Relaxed point defects in Ag3As2Rb2Cs7I6 (R-3m)

Each is one defect in a periodic cell, named by the atoms that it adds and removes. Nearby atoms may have rearranged, and its site needn't be the most stable one. Unless it was free, the lattice is the bulk crystal's, which may come from another functional.

One I vacancy (Ag9As6Cs21I17Rb6, net moment 1 μB), relaxed in r2SCAN+rVV10:
59
Lattice="-9.4346 -5.447 0 9.4346 16.3411 0 0 3.6314 -23.5583" pbc="T T T"
Ag -4.759 0.906 -23.545
Ag -3.147 3.635 -23.524
Ag -4.713 6.353 -23.545
Ag -1.576 6.356 -23.524
Ag 1.537 6.356 -23.524
Ag -0.019 9.117 -23.545
Ag 1.552 11.833 -23.524
Ag 3.109 14.529 -23.524
Ag 7.844 17.28 -23.524
Rb 3.126 9.09 -21.774
Rb 6.271 14.537 -21.774
As -6.323 0.004 -21.728
As -3.15 5.451 -21.728
As -0.019 10.922 -21.728
Rb -0.019 3.643 -21.468
Cs -3.245 1.781 -19.996
Cs -0.019 7.368 -19.996
Cs 3.206 12.675 -19.996
I 3.126 9.09 -18.327
I 6.271 14.538 -18.327
Cs -6.375 -0.026 -17.257
Cs -3.098 5.421 -17.258
Cs -0.019 10.982 -17.256
I -3.163 1.828 -15.87
I -0.019 7.273 -15.87
I 3.124 12.722 -15.87
Cs -0.019 3.643 -14.483
Cs 3.126 9.091 -14.461
Cs 6.271 14.537 -14.461
I -6.313 0.009 -13.182
I -3.16 5.456 -13.181
I -0.019 10.911 -13.179
Cs -3.166 1.826 -11.829
Cs -0.019 7.277 -11.829
Cs 3.128 12.72 -11.829
I -0.019 3.642 -10.492
I 3.125 9.09 -10.48
I 6.271 14.538 -10.48
Cs -6.31 0.011 -9.186
Cs -3.163 5.458 -9.187
Cs -0.019 10.907 -9.175
I -3.163 1.827 -7.794
I -0.019 7.275 -7.794
I 3.125 12.721 -7.794
Cs -0.019 3.641 -6.453
Cs 3.124 9.091 -6.451
Cs 6.273 14.538 -6.451
I -6.309 0.011 -5.261
I -3.164 5.459 -5.261
I -0.019 10.906 -5.222
Cs -3.154 1.822 -3.57
Cs -0.019 7.286 -3.57
Cs 3.116 12.716 -3.57
Rb -6.309 0.012 -1.804
As -0.019 3.655 -1.767
Rb -3.164 5.459 -1.804
As 3.136 9.084 -1.766
As 6.26 14.532 -1.767
Rb -0.019 10.906 -1.726
